Relaxed structures from a DFT study of a vacancy of Cl in free-standing monolayer BiOCl

They can include metastable forms and reference structures, such as a clean host or a free molecule. Learned potentials proposed many of the starting structures, and made any amorphous part.

A slab (Bi50Cl49O50, charge -1), relaxed in HSE06:
149
Lattice="19.2772 0 0 0 19.2772 0 0 0 21" pbc="T T F"
Cl 7.815 3.823 7.78
Cl 19.241 3.807 7.849
Cl 3.877 3.878 7.843
Cl 11.594 7.719 7.846
Cl 3.821 7.813 7.781
Cl 7.771 7.771 7.841
Cl 7.718 11.594 7.847
Cl 11.59 11.59 7.846
Cl 11.576 15.425 7.85
Cl 3.808 19.24 7.849
Cl 0.006 0.006 7.855
Cl 11.581 3.842 7.86
Cl 15.413 3.832 7.851
Cl 15.422 7.707 7.857
Cl 19.235 7.731 7.854
Cl 3.841 11.58 7.86
Cl 15.425 11.576 7.85
Cl 19.26 11.569 7.858
Cl 3.833 15.413 7.851
Cl 7.706 15.421 7.857
Cl 15.433 15.433 7.852
Cl 19.267 15.423 7.855
Cl 7.732 19.235 7.853
Cl 11.569 19.259 7.858
Cl 15.422 19.267 7.855
Bi 1.908 1.91 9.253
Bi 9.61 1.939 9.267
Bi 13.477 1.929 9.272
Bi 17.331 1.938 9.25
Bi 5.778 1.986 9.29
Bi 5.746 5.746 9.269
Bi 1.987 5.779 9.291
Bi 9.621 5.793 9.263
Bi 13.487 5.779 9.267
Bi 17.364 5.786 9.271
Bi 1.939 9.611 9.267
Bi 5.793 9.622 9.264
Bi 9.638 9.638 9.256
Bi 13.494 9.641 9.264
Bi 17.352 9.637 9.263
Bi 1.929 13.478 9.272
Bi 5.779 13.487 9.267
Bi 9.641 13.494 9.264
Bi 13.495 13.495 9.266
Bi 17.351 13.483 9.27
Bi 1.937 17.332 9.25
Bi 17.333 17.334 9.265
Bi 5.785 17.365 9.271
Bi 9.636 17.352 9.263
Bi 13.483 17.351 9.27
O 5.948 3.872 10.388
O 3.872 5.948 10.389
O 3.861 1.887 10.517
O 7.71 1.889 10.534
O 11.557 1.924 10.528
O 15.412 1.914 10.524
O 19.272 1.91 10.511
O 13.487 3.85 10.523
O 17.329 3.838 10.51
O 1.887 3.86 10.518
O 9.618 3.855 10.515
O 7.744 5.829 10.537
O 11.563 5.779 10.521
O 15.419 5.778 10.524
O 19.254 5.784 10.538
O 1.888 7.71 10.535
O 5.828 7.744 10.537
O 9.673 7.733 10.504
O 13.494 7.707 10.515
O 17.341 7.71 10.523
O 3.855 9.618 10.515
O 15.416 9.637 10.527
O 19.257 9.638 10.53
O 7.733 9.673 10.504
O 11.585 9.656 10.521
O 1.923 11.557 10.528
O 5.778 11.563 10.521
O 9.656 11.585 10.521
O 13.505 11.577 10.516
O 17.34 11.568 10.524
O 3.849 13.488 10.523
O 7.707 13.494 10.515
O 11.576 13.504 10.516
O 15.425 13.502 10.527
O 19.271 13.487 10.527
O 1.914 15.412 10.524
O 5.778 15.419 10.524
O 9.637 15.416 10.527
O 13.502 15.425 10.527
O 17.351 15.423 10.523
O 3.838 17.329 10.51
O 7.71 17.341 10.523
O 11.567 17.34 10.523
O 15.422 17.351 10.523
O 19.268 17.351 10.531
O 1.91 19.273 10.511
O 5.785 19.255 10.538
O 9.638 19.257 10.529
O 13.487 19.271 10.527
O 17.351 19.268 10.531
Bi 19.242 19.243 11.743
Bi 11.547 0.005 11.787
Bi 15.403 0.002 11.781
Bi 19.27 3.836 11.766
Bi 7.629 3.892 11.753
Bi 11.529 3.856 11.776
Bi 15.409 3.858 11.776
Bi 3.892 7.63 11.753
Bi 7.707 7.707 11.802
Bi 11.557 7.713 11.771
Bi 15.411 7.708 11.777
Bi 19.266 7.706 11.775
Bi 0.005 11.548 11.787
Bi 3.856 11.53 11.776
Bi 7.713 11.557 11.771
Bi 11.567 11.567 11.775
Bi 15.422 11.562 11.78
Bi 0.002 15.404 11.781
Bi 3.857 15.41 11.776
Bi 7.708 15.411 11.777
Bi 11.562 15.423 11.78
Bi 15.416 15.416 11.78
Bi 3.834 19.273 11.766
Bi 7.705 19.266 11.774
Bi 3.382 3.381 12.205
Cl 5.738 1.896 13.219
Cl 9.669 1.899 13.193
Cl 13.493 1.915 13.192
Cl 17.351 1.917 13.204
Cl 1.895 5.737 13.22
Cl 9.686 5.813 13.191
Cl 13.5 5.777 13.186
Cl 17.326 5.761 13.195
Cl 5.925 5.925 13.193
Cl 13.507 9.647 13.192
Cl 17.33 9.648 13.198
Cl 1.898 9.668 13.193
Cl 5.813 9.685 13.191
Cl 9.683 9.683 13.195
Cl 1.915 13.493 13.192
Cl 5.777 13.499 13.186
Cl 9.647 13.506 13.192
Cl 13.508 13.508 13.195
Cl 17.347 13.502 13.197
Cl 5.763 17.326 13.194
Cl 9.649 17.33 13.198
Cl 13.503 17.347 13.197
Cl 1.918 17.351 13.204
Cl 17.37 17.37 13.194

A slab (Bi50Cl49O50, charge -2, net moment 1 μB), relaxed in HSE06:
149
Lattice="19.2772 0 0 0 19.2772 0 0 0 21" pbc="T T F"
Cl 0.003 0.004 7.841
Cl 7.823 3.827 7.763
Cl 11.579 3.838 7.846
Cl 15.407 3.833 7.837
Cl 19.238 3.808 7.833
Cl 3.874 3.875 7.826
Cl 11.592 7.716 7.831
Cl 15.416 7.708 7.842
Cl 19.228 7.736 7.84
Cl 3.823 7.821 7.765
Cl 7.77 7.771 7.825
Cl 3.836 11.577 7.847
Cl 7.715 11.591 7.832
Cl 11.59 11.589 7.833
Cl 15.423 11.575 7.838
Cl 19.259 11.568 7.846
Cl 3.832 15.405 7.837
Cl 7.709 15.413 7.842
Cl 11.576 15.421 7.838
Cl 15.431 15.43 7.84
Cl 19.262 15.419 7.842
Cl 3.811 19.235 7.833
Cl 7.74 19.227 7.837
Cl 11.569 19.258 7.844
Cl 15.419 19.263 7.842
Bi 1.903 1.908 9.259
Bi 9.606 1.935 9.265
Bi 13.472 1.926 9.273
Bi 17.327 1.931 9.251
Bi 5.773 1.982 9.286
Bi 5.744 5.743 9.263
Bi 1.983 5.771 9.288
Bi 9.621 5.79 9.26
Bi 13.485 5.777 9.267
Bi 17.36 5.783 9.27
Bi 1.936 9.606 9.267
Bi 5.789 9.621 9.262
Bi 9.635 9.635 9.257
Bi 13.492 9.638 9.266
Bi 17.35 9.632 9.266
Bi 1.927 13.473 9.274
Bi 5.776 13.486 9.269
Bi 9.637 13.492 9.266
Bi 13.491 13.491 9.269
Bi 17.348 13.48 9.274
Bi 1.933 17.329 9.253
Bi 9.631 17.349 9.265
Bi 13.48 17.348 9.273
Bi 17.33 17.33 9.268
Bi 5.779 17.363 9.272
O 5.945 3.87 10.379
O 3.87 5.944 10.381
O 3.869 1.884 10.512
O 7.707 1.887 10.531
O 11.553 1.921 10.526
O 15.41 1.913 10.523
O 19.266 1.909 10.507
O 13.484 3.847 10.522
O 17.326 3.837 10.508
O 1.883 3.864 10.517
O 9.614 3.853 10.511
O 7.741 5.827 10.532
O 11.56 5.776 10.519
O 15.415 5.776 10.523
O 19.249 5.782 10.535
O 1.886 7.705 10.533
O 5.826 7.741 10.533
O 9.669 7.731 10.501
O 13.491 7.706 10.514
O 17.337 7.709 10.522
O 3.852 9.613 10.514
O 15.413 9.635 10.528
O 19.256 9.634 10.53
O 7.731 9.669 10.502
O 11.581 9.653 10.522
O 1.921 11.553 10.528
O 5.775 11.56 10.52
O 9.653 11.581 10.523
O 13.502 11.573 10.518
O 17.339 11.565 10.526
O 3.847 13.484 10.524
O 7.705 13.49 10.515
O 11.574 13.501 10.518
O 15.422 13.498 10.529
O 19.269 13.484 10.529
O 1.912 15.41 10.524
O 5.776 15.415 10.524
O 9.636 15.412 10.528
O 13.498 15.421 10.529
O 17.348 15.419 10.525
O 3.836 17.325 10.507
O 7.71 17.337 10.522
O 11.565 17.339 10.525
O 15.419 17.348 10.524
O 19.265 17.349 10.531
O 1.909 19.268 10.508
O 5.785 19.25 10.533
O 9.634 19.256 10.528
O 13.484 19.269 10.528
O 17.347 19.266 10.53
Bi 7.629 3.89 11.742
Bi 3.891 7.627 11.744
Bi 19.24 19.242 11.741
Bi 11.543 0.002 11.782
Bi 15.399 -0.002 11.779
Bi 19.261 3.839 11.76
Bi 11.527 3.854 11.772
Bi 15.403 3.854 11.772
Bi 7.704 7.704 11.794
Bi 11.554 7.711 11.766
Bi 15.41 7.704 11.774
Bi 19.268 7.703 11.771
Bi 0.002 11.544 11.784
Bi 3.854 11.528 11.773
Bi 7.71 11.555 11.767
Bi 11.563 11.564 11.774
Bi 15.419 11.559 11.778
Bi -0.001 15.4 11.779
Bi 3.854 15.408 11.772
Bi 7.703 15.411 11.774
Bi 11.558 15.419 11.778
Bi 15.412 15.412 11.779
Bi 3.829 19.273 11.764
Bi 7.701 19.267 11.769
Bi 3.381 3.373 12.198
Cl 5.73 1.888 13.236
Cl 9.661 1.899 13.207
Cl 13.491 1.916 13.206
Cl 17.352 1.915 13.22
Cl 1.886 5.725 13.237
Cl 9.679 5.809 13.202
Cl 13.495 5.772 13.2
Cl 17.321 5.759 13.207
Cl 5.92 5.919 13.205
Cl 13.504 9.643 13.208
Cl 17.328 9.643 13.213
Cl 1.897 9.658 13.208
Cl 5.809 9.678 13.203
Cl 9.68 9.679 13.209
Cl 1.915 13.49 13.207
Cl 5.773 13.494 13.201
Cl 9.645 13.502 13.208
Cl 13.507 13.506 13.212
Cl 17.346 13.502 13.213
Cl 5.763 17.319 13.207
Cl 9.645 17.327 13.212
Cl 13.502 17.347 13.213
Cl 1.917 17.356 13.22
Cl 17.369 17.371 13.209

A slab (Bi50Cl49O50, charge -2, net moment 1 μB), relaxed in HSE06:
149
Lattice="19.2772 0 0 0 19.2772 0 0 0 21" pbc="T T F"
Cl 15.357 0.049 7.736
Cl 3.857 15.32 7.732
Cl 19.252 15.333 7.744
Cl 3.894 0.009 7.777
Cl 7.784 0.048 7.751
Cl 11.569 0.025 7.797
Cl 19.204 0.016 7.756
Cl 0.019 3.876 7.788
Cl 3.828 3.906 7.777
Cl 7.735 3.888 7.794
Cl 11.577 3.875 7.784
Cl 15.421 3.882 7.785
Cl 3.844 7.726 7.773
Cl 7.703 7.715 7.776
Cl 11.576 7.708 7.766
Cl 15.435 7.696 7.771
Cl 19.275 7.711 7.78
Cl 7.714 11.549 7.773
Cl 11.569 11.538 7.761
Cl 15.412 11.538 7.759
Cl 19.27 11.543 7.774
Cl 3.856 11.551 7.788
Cl 7.753 15.385 7.791
Cl 11.565 15.419 7.771
Cl 15.374 15.393 7.766
Bi 1.923 1.95 9.196
Bi 9.615 1.923 9.229
Bi 13.492 1.92 9.211
Bi 17.338 1.881 9.22
Bi 1.949 5.802 9.2
Bi 5.793 5.771 9.224
Bi 9.634 5.776 9.211
Bi 13.483 5.784 9.204
Bi 17.338 5.789 9.204
Bi 9.638 9.642 9.2
Bi 13.489 9.642 9.195
Bi 1.931 9.661 9.208
Bi 5.783 9.653 9.207
Bi 17.349 9.654 9.198
Bi 1.929 13.533 9.208
Bi 5.785 13.527 9.216
Bi 9.629 13.507 9.204
Bi 13.49 13.499 9.191
Bi 17.346 13.512 9.192
Bi 13.495 17.348 9.203
Bi 9.612 17.355 9.227
Bi 17.404 17.38 9.224
Bi 5.766 1.87 9.271
Bi 1.953 17.373 9.257
Bi 5.714 17.412 9.268
O 1.899 0.011 10.416
O 5.919 0.006 10.404
O 17.223 0.003 10.371
O 3.848 5.827 10.447
O 11.57 9.628 10.445
O 15.421 9.631 10.45
O 13.49 11.55 10.445
O 15.398 13.475 10.445
O 19.255 13.482 10.443
O 13.472 15.414 10.438
O 3.848 17.203 10.383
O 19.274 17.264 10.422
O 9.625 0.006 10.478
O 13.505 0.007 10.456
O 11.571 1.932 10.476
O 0.006 1.955 10.491
O 3.817 1.982 10.464
O 7.724 1.967 10.502
O 15.415 1.968 10.473
O 1.92 3.875 10.474
O 5.794 3.871 10.502
O 9.66 3.878 10.467
O 13.493 3.876 10.47
O 17.359 3.879 10.485
O 7.714 5.808 10.461
O 11.571 5.802 10.46
O 15.423 5.784 10.461
O 19.273 5.794 10.471
O 1.917 7.728 10.466
O 5.785 7.722 10.465
O 9.641 7.72 10.463
O 13.503 7.713 10.458
O 17.353 7.715 10.458
O 3.854 9.646 10.46
O 7.711 9.642 10.452
O 19.271 9.648 10.457
O 1.929 11.573 10.466
O 5.783 11.57 10.464
O 9.647 11.551 10.455
O 17.335 11.562 10.451
O 3.864 13.513 10.468
O 7.731 13.473 10.459
O 11.569 13.476 10.458
O 1.91 15.397 10.491
O 5.819 15.4 10.502
O 9.663 15.412 10.454
O 17.308 15.402 10.455
O 7.737 17.322 10.507
O 15.395 17.327 10.468
O 11.567 17.361 10.465
Bi 11.556 0.001 11.719
Bi 3.842 3.869 11.748
Bi 11.554 3.853 11.727
Bi 15.395 3.866 11.715
Bi 19.242 3.917 11.688
Bi 3.861 7.732 11.711
Bi 7.712 7.72 11.714
Bi 11.562 7.714 11.713
Bi 15.415 7.727 11.709
Bi 19.273 7.749 11.713
Bi -0.002 11.604 11.71
Bi 3.853 11.605 11.718
Bi 7.711 11.578 11.711
Bi 11.565 11.57 11.707
Bi 15.417 11.578 11.702
Bi 11.564 15.423 11.709
Bi 15.42 15.427 11.715
Bi 3.869 15.496 11.709
Bi 19.259 15.466 11.711
Bi 7.635 19.258 11.733
Bi 15.454 19.251 11.692
Bi 7.703 3.854 11.751
Bi 7.702 15.438 11.756
Bi 0.222 0.178 11.913
Bi 3.246 0.654 12.305
Cl 1.916 9.637 13.145
Cl 5.783 9.64 13.143
Cl 9.652 9.632 13.146
Cl 13.507 9.62 13.143
Cl 17.346 9.624 13.142
Cl 17.302 13.441 13.144
Cl 13.477 13.457 13.142
Cl 13.473 17.332 13.139
Cl 17.234 17.262 13.149
Cl 17.43 1.918 13.186
Cl 9.699 1.975 13.156
Cl 13.494 1.963 13.15
Cl 1.944 5.776 13.176
Cl 5.797 5.84 13.16
Cl 9.67 5.825 13.158
Cl 13.512 5.8 13.152
Cl 17.378 5.785 13.158
Cl 1.903 13.424 13.15
Cl 5.818 13.442 13.157
Cl 9.677 13.448 13.151
Cl 5.917 17.238 13.166
Cl 9.691 17.324 13.157
Cl 5.961 2.095 13.268
Cl 1.758 17.233 13.253

A slab (Bi50Cl49O50, charge +1), relaxed in rev-vdW-DF2:
149
Lattice="19.3842 0 0 0 19.3842 0 0 0 21" pbc="T T F"
Cl -0.001 -0.001 7.849
Cl 3.878 0.001 7.849
Cl 7.733 0.005 7.837
Cl 11.629 0.003 7.829
Cl 15.527 0.005 7.837
Cl 0 3.871 7.849
Cl 3.874 3.872 7.847
Cl 7.733 3.871 7.835
Cl 11.629 3.873 7.829
Cl 15.527 3.868 7.836
Cl 0.007 7.729 7.834
Cl 3.867 7.729 7.833
Cl 7.745 7.745 7.82
Cl 11.63 7.75 7.827
Cl 15.514 7.746 7.821
Cl 0.004 11.629 7.826
Cl 3.871 11.629 7.826
Cl 7.749 11.629 7.826
Cl 11.63 11.63 7.826
Cl 15.51 11.63 7.826
Cl 0.008 15.53 7.836
Cl 3.867 15.53 7.834
Cl 7.746 15.513 7.821
Cl 11.63 15.51 7.827
Cl 15.513 15.513 7.822
Bi 1.936 1.938 9.242
Bi 5.806 1.938 9.214
Bi 9.692 1.937 9.21
Bi 13.568 1.937 9.21
Bi 17.452 1.939 9.215
Bi 1.939 5.808 9.213
Bi 5.841 5.839 9.191
Bi 9.699 5.817 9.21
Bi 13.563 5.817 9.21
Bi 17.422 5.84 9.191
Bi 1.937 9.694 9.208
Bi 5.818 9.698 9.21
Bi 9.695 9.695 9.21
Bi 13.565 9.695 9.21
Bi 17.441 9.698 9.21
Bi 1.938 13.567 9.208
Bi 5.818 13.563 9.21
Bi 9.695 13.566 9.21
Bi 13.566 13.565 9.21
Bi 17.443 13.564 9.211
Bi 5.839 17.422 9.191
Bi 9.698 17.442 9.211
Bi 13.563 17.442 9.211
Bi 17.421 17.423 9.193
Bi 1.937 17.452 9.214
O 1.937 0.014 10.539
O 9.693 0.001 10.494
O 13.568 0.002 10.494
O 0.008 1.937 10.537
O 3.868 1.937 10.536
O 7.748 1.939 10.497
O 11.63 1.939 10.493
O 15.514 1.939 10.497
O 1.937 3.862 10.538
O 5.813 3.888 10.497
O 9.693 3.876 10.494
O 13.568 3.875 10.494
O 17.449 3.889 10.498
O 3.887 5.812 10.497
O 7.756 5.816 10.491
O 11.631 5.815 10.493
O 15.504 5.815 10.492
O 19.373 5.814 10.498
O 1.939 7.748 10.495
O 5.815 7.756 10.491
O 9.693 7.754 10.492
O 13.569 7.754 10.492
O 17.446 7.756 10.491
O 0.002 9.693 10.494
O 3.875 9.693 10.493
O 7.753 9.693 10.492
O 11.63 9.693 10.493
O 15.508 9.693 10.492
O 1.939 11.63 10.491
O 5.814 11.63 10.493
O 9.692 11.63 10.493
O 13.569 11.63 10.494
O 17.448 11.631 10.494
O 0.002 13.568 10.494
O 3.875 13.568 10.494
O 7.753 13.568 10.492
O 11.63 13.568 10.493
O 15.508 13.568 10.492
O 1.939 15.514 10.495
O 5.814 15.504 10.491
O 9.693 15.506 10.492
O 13.569 15.506 10.492
O 17.447 15.504 10.492
O 3.888 17.449 10.498
O 7.756 17.445 10.492
O 11.631 17.446 10.494
O 15.504 17.446 10.493
O 19.373 17.448 10.5
O 5.814 19.372 10.498
O 17.448 19.371 10.499
Bi 3.945 3.945 11.745
Bi 19.32 3.945 11.744
Bi 3.943 19.32 11.743
Bi 19.318 19.32 11.744
Bi 7.774 0.002 11.782
Bi 11.631 0 11.776
Bi 15.487 0.002 11.783
Bi 7.776 3.877 11.782
Bi 11.632 3.876 11.776
Bi 15.489 3.878 11.782
Bi 0.003 7.777 11.781
Bi 3.877 7.776 11.781
Bi 7.759 7.759 11.772
Bi 11.631 7.757 11.776
Bi 15.504 7.758 11.773
Bi 0 11.633 11.775
Bi 3.877 11.631 11.775
Bi 7.758 11.632 11.777
Bi 11.631 11.631 11.778
Bi 15.504 11.631 11.777
Bi 0.004 15.489 11.783
Bi 3.877 15.488 11.782
Bi 7.758 15.504 11.773
Bi 11.631 15.504 11.777
Bi 15.505 15.504 11.773
Cl 5.82 1.936 13.179
Cl 9.688 1.94 13.163
Cl 13.574 1.939 13.163
Cl 17.441 1.937 13.179
Cl 1.938 5.815 13.18
Cl 5.803 5.803 13.167
Cl 9.689 5.81 13.16
Cl 13.574 5.81 13.16
Cl 17.454 5.803 13.166
Cl 1.94 9.684 13.164
Cl 5.81 9.688 13.162
Cl 9.69 9.69 13.159
Cl 13.573 9.691 13.159
Cl 17.455 9.688 13.162
Cl 1.94 13.576 13.165
Cl 5.809 13.573 13.162
Cl 9.69 13.571 13.159
Cl 13.572 13.571 13.159
Cl 17.453 13.572 13.161
Cl 1.938 17.439 13.179
Cl 5.807 17.455 13.166
Cl 9.69 17.452 13.16
Cl 13.573 17.454 13.161
Cl 17.456 17.454 13.165

A slab (Bi50Cl49O50, net moment 1 μB), relaxed in rev-vdW-DF2:
149
Lattice="19.3842 0 0 0 19.3842 0 0 0 21" pbc="T T F"
Cl 7.731 0.008 7.823
Cl 11.629 0.002 7.816
Cl 15.528 0.007 7.823
Cl 0 3.873 7.834
Cl 3.874 3.871 7.835
Cl 7.731 3.868 7.823
Cl 11.631 3.872 7.816
Cl 15.529 3.867 7.823
Cl 0.008 7.728 7.822
Cl 3.866 7.729 7.822
Cl 7.741 7.742 7.81
Cl 11.629 7.748 7.814
Cl 15.515 7.743 7.81
Cl 0.002 11.629 7.816
Cl 3.872 11.63 7.816
Cl 7.748 11.628 7.815
Cl 11.628 11.628 7.814
Cl 15.51 11.629 7.815
Cl 0.006 15.529 7.823
Cl 3.868 15.528 7.823
Cl 7.744 15.514 7.81
Cl 11.628 15.509 7.815
Cl 15.513 15.514 7.81
Cl 3.877 19.382 7.835
Cl 19.382 19.381 7.834
Bi 1.935 1.939 9.235
Bi 5.806 1.936 9.215
Bi 9.688 1.935 9.213
Bi 13.563 1.935 9.213
Bi 17.446 1.936 9.216
Bi 1.936 5.81 9.214
Bi 5.838 5.839 9.196
Bi 9.696 5.815 9.213
Bi 13.56 5.815 9.213
Bi 17.418 5.838 9.195
Bi 1.936 9.69 9.212
Bi 5.817 9.696 9.213
Bi 9.695 9.695 9.212
Bi 13.564 9.693 9.212
Bi 17.44 9.698 9.213
Bi 1.937 13.565 9.212
Bi 5.816 13.56 9.213
Bi 9.693 13.564 9.213
Bi 13.564 13.565 9.213
Bi 17.441 13.562 9.213
Bi 1.935 17.45 9.216
Bi 5.836 17.419 9.196
Bi 9.695 17.441 9.214
Bi 13.56 17.441 9.214
Bi 17.42 17.42 9.196
O 1.937 0.01 10.53
O 9.692 0 10.494
O 13.564 -0.001 10.494
O 0.01 1.936 10.53
O 3.861 1.936 10.531
O 7.747 1.937 10.496
O 11.629 1.937 10.492
O 15.51 1.936 10.496
O 1.936 3.861 10.53
O 5.811 3.885 10.499
O 9.692 3.874 10.494
O 13.565 3.874 10.493
O 17.445 3.885 10.498
O 3.884 5.812 10.499
O 7.754 5.813 10.491
O 11.629 5.813 10.493
O 15.503 5.813 10.491
O 19.373 5.812 10.498
O 1.936 7.748 10.495
O 5.813 7.754 10.492
O 9.69 7.751 10.492
O 13.567 7.753 10.491
O 17.444 7.754 10.491
O -0.001 9.692 10.493
O 3.874 9.692 10.494
O 7.752 9.69 10.491
O 11.628 9.691 10.492
O 15.505 9.691 10.491
O 1.936 11.629 10.492
O 5.814 11.628 10.493
O 9.691 11.628 10.492
O 13.566 11.628 10.492
O 17.443 11.629 10.493
O -0.001 13.565 10.493
O 3.874 13.565 10.494
O 7.753 13.566 10.492
O 11.628 13.566 10.492
O 15.504 13.567 10.491
O 1.936 15.511 10.496
O 5.814 15.503 10.492
O 9.69 15.505 10.492
O 13.566 15.505 10.491
O 17.443 15.502 10.492
O 3.886 17.445 10.499
O 7.754 17.444 10.492
O 11.628 17.444 10.494
O 15.502 17.444 10.492
O 19.372 17.445 10.498
O 5.811 19.373 10.499
O 17.444 19.372 10.499
Bi 3.934 3.937 11.739
Bi 19.32 3.937 11.739
Bi 3.934 19.323 11.739
Bi 19.321 19.323 11.739
Bi 7.769 0 11.78
Bi 11.627 -0.001 11.774
Bi 15.486 -0.001 11.78
Bi 7.769 3.875 11.779
Bi 11.627 3.874 11.773
Bi 15.485 3.874 11.779
Bi -0.001 7.772 11.778
Bi 3.876 7.77 11.778
Bi 7.759 7.758 11.771
Bi 11.63 7.754 11.774
Bi 15.502 7.756 11.77
Bi -0.001 11.63 11.773
Bi 3.875 11.627 11.773
Bi 7.755 11.63 11.774
Bi 11.629 11.629 11.775
Bi 15.503 11.629 11.774
Bi 0 15.487 11.779
Bi 3.874 15.487 11.779
Bi 7.755 15.502 11.77
Bi 11.628 15.503 11.775
Bi 15.502 15.502 11.77
Cl 5.818 1.934 13.19
Cl 9.686 1.936 13.173
Cl 13.572 1.936 13.173
Cl 17.442 1.935 13.19
Cl 1.937 5.813 13.19
Cl 5.802 5.801 13.175
Cl 9.688 5.809 13.17
Cl 13.57 5.809 13.17
Cl 17.456 5.801 13.174
Cl 1.935 9.686 13.173
Cl 5.807 9.687 13.17
Cl 9.688 9.687 13.168
Cl 13.569 9.689 13.168
Cl 17.448 9.685 13.169
Cl 1.934 13.57 13.173
Cl 5.809 13.568 13.17
Cl 9.689 13.566 13.168
Cl 13.568 13.567 13.168
Cl 17.448 13.569 13.17
Cl 1.937 17.439 13.19
Cl 9.688 17.447 13.17
Cl 13.569 17.448 13.17
Cl 5.802 17.453 13.174
Cl 17.455 17.455 13.174

A slab (Bi50Cl49O50, charge -1), relaxed in rev-vdW-DF2:
149
Lattice="19.3842 0 0 0 19.3842 0 0 0 21" pbc="T T F"
Cl -0.002 0 7.83
Cl 7.844 3.85 7.771
Cl 19.354 3.835 7.828
Cl 3.876 3.878 7.821
Cl 11.644 3.865 7.836
Cl 15.498 3.859 7.827
Cl 15.506 7.749 7.837
Cl 3.846 7.841 7.773
Cl 7.794 7.794 7.826
Cl 11.651 7.758 7.827
Cl 19.349 7.774 7.832
Cl 3.863 11.642 7.838
Cl 7.757 11.65 7.828
Cl 11.646 11.645 7.827
Cl 15.508 11.636 7.83
Cl 19.368 11.633 7.836
Cl 3.858 15.495 7.827
Cl 7.75 15.504 7.837
Cl 11.637 15.506 7.83
Cl 15.513 15.513 7.832
Cl 19.373 15.506 7.833
Cl 7.778 19.349 7.829
Cl 3.835 19.353 7.827
Cl 11.635 19.368 7.835
Cl 15.506 19.374 7.832
Bi 1.918 1.922 9.202
Bi 9.671 1.945 9.241
Bi 13.551 1.937 9.247
Bi 17.421 1.944 9.227
Bi 9.672 5.818 9.238
Bi 13.562 5.81 9.243
Bi 1.946 9.671 9.244
Bi 5.818 9.673 9.24
Bi 9.687 9.688 9.235
Bi 13.567 9.69 9.241
Bi 17.445 9.688 9.241
Bi 1.938 13.551 9.249
Bi 5.809 13.563 9.244
Bi 9.689 13.567 9.241
Bi 13.567 13.567 9.242
Bi 17.444 13.557 9.247
Bi 1.946 17.422 9.228
Bi 9.686 17.445 9.24
Bi 13.557 17.443 9.246
Bi 17.432 17.431 9.242
Bi 5.822 1.986 9.259
Bi 1.988 5.821 9.262
Bi 5.773 5.773 9.268
Bi 17.46 5.812 9.252
Bi 5.809 17.464 9.253
O 5.936 3.874 10.428
O 3.876 5.935 10.429
O 3.875 1.903 10.495
O 7.762 1.905 10.532
O 11.622 1.932 10.526
O 15.496 1.925 10.522
O 19.379 1.92 10.504
O 1.901 3.87 10.501
O 9.678 3.877 10.513
O 13.56 3.871 10.521
O 17.422 3.859 10.51
O 7.773 5.849 10.531
O 11.627 5.812 10.519
O 15.505 5.811 10.523
O 19.376 5.82 10.534
O 13.568 7.749 10.517
O 1.904 7.76 10.535
O 5.849 7.772 10.532
O 9.712 7.767 10.509
O 17.438 7.751 10.524
O 3.876 9.676 10.515
O 7.767 9.711 10.51
O 11.64 9.701 10.52
O 15.501 9.688 10.526
O 19.365 9.692 10.528
O 1.932 11.622 10.528
O 5.811 11.627 10.52
O 9.701 11.64 10.52
O 13.574 11.635 10.517
O 17.435 11.63 10.524
O 3.871 13.561 10.523
O 7.749 13.568 10.517
O 11.635 13.574 10.517
O 15.506 13.572 10.526
O 19.376 13.56 10.526
O 1.924 15.496 10.523
O 5.811 15.505 10.523
O 9.688 15.5 10.526
O 13.572 15.506 10.525
O 17.444 15.505 10.524
O 3.858 17.421 10.509
O 7.752 17.437 10.524
O 11.63 17.434 10.523
O 15.505 17.443 10.523
O 19.376 17.441 10.526
O 1.919 19.381 10.504
O 5.823 19.378 10.531
O 9.693 19.365 10.526
O 13.56 19.376 10.525
O 17.44 19.377 10.525
Bi 3.835 0.02 11.796
Bi 11.613 0 11.807
Bi 0.007 3.844 11.791
Bi 7.679 3.9 11.779
Bi 11.597 3.877 11.798
Bi 15.497 3.876 11.798
Bi 3.901 7.677 11.781
Bi 15.497 7.748 11.801
Bi 19.375 7.75 11.799
Bi 7.75 7.75 11.818
Bi 11.62 7.751 11.795
Bi 0.001 11.615 11.809
Bi 3.877 11.599 11.799
Bi 7.751 11.621 11.796
Bi 11.627 11.628 11.797
Bi 15.504 11.624 11.803
Bi 3.876 15.501 11.798
Bi 7.747 15.498 11.801
Bi 11.623 15.505 11.802
Bi 15.5 15.501 11.803
Bi 19.382 15.491 11.803
Bi 7.748 19.374 11.796
Bi 15.49 19.382 11.803
Bi 19.362 19.364 11.764
Bi 3.456 3.45 12.149
Cl 5.787 1.928 13.228
Cl 9.717 1.913 13.211
Cl 13.568 1.926 13.211
Cl 17.447 1.93 13.218
Cl 1.925 5.78 13.229
Cl 9.73 5.839 13.208
Cl 13.571 5.811 13.206
Cl 17.43 5.791 13.21
Cl 5.914 5.913 13.2
Cl 1.911 9.715 13.212
Cl 5.839 9.729 13.209
Cl 9.724 9.724 13.214
Cl 13.574 9.697 13.211
Cl 17.424 9.698 13.217
Cl 1.925 13.567 13.212
Cl 5.812 13.57 13.206
Cl 9.698 13.573 13.211
Cl 13.576 13.576 13.214
Cl 17.44 13.575 13.216
Cl 5.795 17.43 13.209
Cl 9.701 17.424 13.216
Cl 13.575 17.44 13.216
Cl 1.931 17.451 13.218
Cl 17.461 17.463 13.209
